Relaxed structures: Fm-3m Au(111) on Pm-3m CsPbBr3(110)

20 cells of Au(111) on 3 of CsPbBr3(110), with [2-1-1] along [1-11]; the film is strained by +1.1% and −0.9% in the plane and −0.2% along its normal. The learned potential PET-MAD placed the film on the substrate, for up to three pairs of terminations. DFT then relaxed up to 6 Å on each side of the interface, with the rest of the substrate held and the rest of the film rigid, and the same atoms of each slab alone.

The interface (Au100Br45Cs15Pb15), relaxed in r2SCAN+rVV10:
175
Lattice="5.8804 8.3162 0 -11.7609 8.3162 0 0 0 44.8" pbc="T T F"
Br -8.824 7.054 7.045
Br -2.944 7.054 7.045
Br 2.937 7.054 7.045
Pb -2.947 4.54 8.258
Pb 2.934 4.54 8.258
Pb -2.947 12.857 8.258
Br -5.885 4.296 8.655
Br -0.004 4.296 8.655
Br -5.885 12.613 8.655
Cs -5.883 8.3 8.829
Cs -0.003 8.3 8.829
Cs -5.883 16.616 8.829
Br -8.829 10.199 10.251
Br -2.949 10.199 10.251
Br 2.932 10.199 10.251
Br -2.936 5.786 10.801
Br 2.944 5.786 10.801
Br -2.936 14.103 10.801
Br 0 0 12.528
Cs -5.88 4.158 12.528
Cs 0 4.158 12.528
Pb -8.821 8.316 12.528
Br -5.88 8.316 12.528
Pb -2.94 8.316 12.528
Br 0 8.316 12.528
Pb 2.94 8.316 12.528
Cs -5.88 12.474 12.528
Br -2.94 2.079 14.607
Br -8.821 6.237 14.607
Br -2.94 6.237 14.607
Br 2.94 6.237 14.607
Br -8.821 10.395 14.607
Br -2.94 10.395 14.607
Cs 0 0 16.686
Br -5.88 4.158 16.686
Pb -2.94 4.158 16.686
Br 0 4.158 16.686
Pb 2.94 4.158 16.686
Cs -5.88 8.316 16.686
Cs 0 8.316 16.686
Br -5.88 12.474 16.686
Pb -2.94 12.474 16.686
Br -2.94 2.079 18.765
Br -8.821 6.237 18.765
Br -2.94 6.237 18.765
Br 2.94 6.237 18.765
Br -8.821 10.395 18.765
Br -2.94 10.395 18.765
Br 0 0 20.845
Cs -5.88 4.158 20.845
Cs 0 4.158 20.845
Pb -8.821 8.316 20.845
Br -5.88 8.316 20.845
Pb -2.94 8.316 20.845
Br 0 8.316 20.845
Pb 2.94 8.316 20.845
Cs -5.88 12.474 20.845
Br -2.939 14.064 22.432
Br -2.912 5.762 22.475
Br 2.898 5.816 22.511
Br -2.904 10.343 23.11
Br 2.922 10.337 23.121
Br -8.821 10.406 23.081
Cs 0.026 0.503 24.498
Cs -0.012 8.64 24.487
Cs -5.875 8.911 24.503
Br -5.869 12.725 24.637
Br -5.889 4.303 24.667
Br 0.002 4.355 24.735
Pb -2.971 4.347 25.136
Pb -2.93 12.713 25.11
Pb 2.965 4.411 25.154
Br -8.769 7.295 25.634
Br -3.025 7.26 25.718
Br 2.994 7.332 25.769
Au -1.441 1.972 28.146
Au 1.203 3.167 28.085
Au -3.773 3.597 28.062
Au -0.574 10.679 28.105
Au -5.578 11.083 28.096
Au -2.928 12.308 28.088
Au -7.942 12.715 28.139
Au -1.148 4.833 28.158
Au -6.143 5.22 28.157
Au 1.437 6.032 28.229
Au -8.485 6.916 28.245
Au 4.211 7.359 28.234
Au -0.795 7.801 28.24
Au -5.854 8.233 28.242
Au -10.857 8.652 28.225
Au 1.772 9.091 28.214
Au -3.209 9.483 28.198
Au -8.206 9.877 28.165
Au -5.283 13.941 28.186
Au -3.54 6.493 28.251
Au -2.829 4.981 30.544
Au 2.45 7.485 30.543
Au 0.422 12.053 30.546
Au -1.949 13.711 30.533
Au -6.957 14.123 30.544
Au -0.457 3.321 30.564
Au 2.178 4.562 30.563
Au -0.202 6.227 30.566
Au -5.192 6.643 30.553
Au -2.54 7.915 30.558
Au -7.549 8.32 30.567
Au 5.098 8.733 30.564
Au 0.12 9.174 30.579
Au -4.871 9.583 30.574
Au -9.873 9.993 30.568
Au 2.775 10.412 30.559
Au -2.216 10.833 30.559
Au -7.212 11.232 30.567
Au -4.58 12.465 30.552
Au -4.31 15.376 30.554
Au 0.207 1.801 32.901
Au -2.146 3.464 32.901
Au 0.501 4.712 32.901
Au -4.498 5.127 32.901
Au 3.147 5.959 32.901
Au -1.852 6.375 32.901
Au -6.85 6.791 32.901
Au 0.795 7.622 32.901
Au -4.204 8.038 32.901
Au -9.202 8.454 32.901
Au 3.441 8.87 32.901
Au -1.557 9.286 32.901
Au -6.556 9.701 32.901
Au 1.089 10.533 32.901
Au -3.91 10.949 32.901
Au -8.908 11.364 32.901
Au -1.263 12.196 32.901
Au -6.262 12.612 32.901
Au -3.616 13.859 32.901
Au -5.968 15.523 32.901
Au -1.457 1.935 35.267
Au 1.189 3.183 35.267
Au -3.81 3.599 35.267
Au -1.163 4.846 35.267
Au -6.162 5.262 35.267
Au 1.483 6.094 35.267
Au -3.516 6.509 35.267
Au -8.514 6.925 35.267
Au 4.129 7.341 35.267
Au -0.869 7.757 35.267
Au -5.868 8.172 35.267
Au -10.866 8.588 35.267
Au 1.777 9.004 35.267
Au -3.221 9.42 35.267
Au -8.22 9.836 35.267
Au -0.575 10.667 35.267
Au -5.574 11.083 35.267
Au -2.927 12.331 35.267
Au -7.926 12.746 35.267
Au -5.28 13.994 35.267
Au -0.479 3.316 37.69
Au 2.167 4.564 37.69
Au -2.832 4.979 37.69
Au -0.185 6.227 37.69
Au -5.184 6.643 37.69
Au 2.461 7.474 37.69
Au -2.538 7.89 37.69
Au -7.536 8.306 37.69
Au 5.107 8.722 37.69
Au 0.109 9.137 37.69
Au -4.89 9.553 37.69
Au -9.888 9.969 37.69
Au 2.755 10.385 37.69
Au -2.244 10.801 37.69
Au -7.242 11.217 37.69
Au 0.403 12.048 37.69
Au -4.596 12.464 37.69
Au -1.95 13.711 37.69
Au -6.948 14.127 37.69
Au -4.302 15.375 37.69

The strained slab of Fm-3m Au(111) alone (Au100), relaxed in r2SCAN+rVV10:
100
Lattice="5.8804 8.3162 0 -11.7609 8.3162 0 0 0 23.04" pbc="T T F"
Au -1.455 1.946 6.806
Au 1.191 3.193 6.806
Au -3.807 3.609 6.806
Au -1.161 4.857 6.806
Au -6.16 5.272 6.806
Au 1.485 6.104 6.807
Au -3.513 6.52 6.807
Au -8.511 6.935 6.807
Au 4.131 7.351 6.807
Au -0.867 7.768 6.807
Au -5.865 8.183 6.807
Au -10.864 8.598 6.806
Au 1.78 9.015 6.806
Au -3.219 9.431 6.806
Au -8.218 9.846 6.806
Au -0.573 10.678 6.806
Au -5.572 11.094 6.806
Au -2.925 12.341 6.806
Au -7.924 12.757 6.806
Au -5.278 14.004 6.806
Au -0.482 3.327 9.189
Au 2.164 4.574 9.189
Au -2.834 4.99 9.189
Au -0.189 6.238 9.189
Au -5.187 6.654 9.189
Au 2.458 7.485 9.189
Au -2.54 7.901 9.189
Au -7.539 8.317 9.189
Au 5.104 8.733 9.189
Au 0.106 9.149 9.189
Au -4.892 9.565 9.189
Au -9.891 9.98 9.189
Au 2.753 10.396 9.189
Au -2.246 10.812 9.189
Au -7.245 11.227 9.189
Au 0.4 12.059 9.189
Au -4.598 12.475 9.189
Au -1.952 13.722 9.189
Au -6.951 14.138 9.189
Au -4.305 15.386 9.189
Au 0.198 1.8 11.527
Au -2.154 3.463 11.527
Au 0.492 4.711 11.527
Au -4.506 5.127 11.527
Au 3.139 5.958 11.527
Au -1.86 6.374 11.527
Au -6.858 6.79 11.527
Au 0.786 7.621 11.527
Au -4.212 8.037 11.527
Au -9.21 8.453 11.527
Au 3.433 8.869 11.527
Au -1.566 9.285 11.527
Au -6.564 9.7 11.527
Au 1.081 10.532 11.527
Au -3.918 10.948 11.527
Au -8.916 11.364 11.527
Au -1.272 12.195 11.527
Au -6.27 12.611 11.527
Au -3.624 13.859 11.527
Au -5.976 15.522 11.527
Au -1.466 1.935 13.894
Au 1.181 3.182 13.894
Au -3.818 3.598 13.894
Au -1.172 4.845 13.894
Au -6.17 5.261 13.894
Au 1.475 6.093 13.894
Au -3.524 6.508 13.894
Au -8.522 6.924 13.894
Au 4.121 7.34 13.894
Au -0.878 7.756 13.894
Au -5.876 8.172 13.894
Au -10.874 8.587 13.894
Au 1.769 9.003 13.894
Au -3.23 9.419 13.894
Au -8.228 9.835 13.894
Au -0.583 10.667 13.894
Au -5.582 11.082 13.894
Au -2.936 12.33 13.894
Au -7.934 12.745 13.894
Au -5.288 13.993 13.894
Au -0.488 3.315 16.317
Au 2.159 4.563 16.317
Au -2.84 4.979 16.317
Au -0.194 6.226 16.317
Au -5.192 6.642 16.317
Au 2.453 7.473 16.317
Au -2.546 7.889 16.317
Au -7.544 8.305 16.317
Au 5.099 8.721 16.317
Au 0.1 9.137 16.317
Au -4.898 9.552 16.317
Au -9.896 9.968 16.317
Au 2.746 10.384 16.317
Au -2.252 10.8 16.317
Au -7.25 11.216 16.317
Au 0.394 12.047 16.317
Au -4.604 12.463 16.317
Au -1.958 13.71 16.317
Au -6.956 14.126 16.317
Au -4.31 15.374 16.317
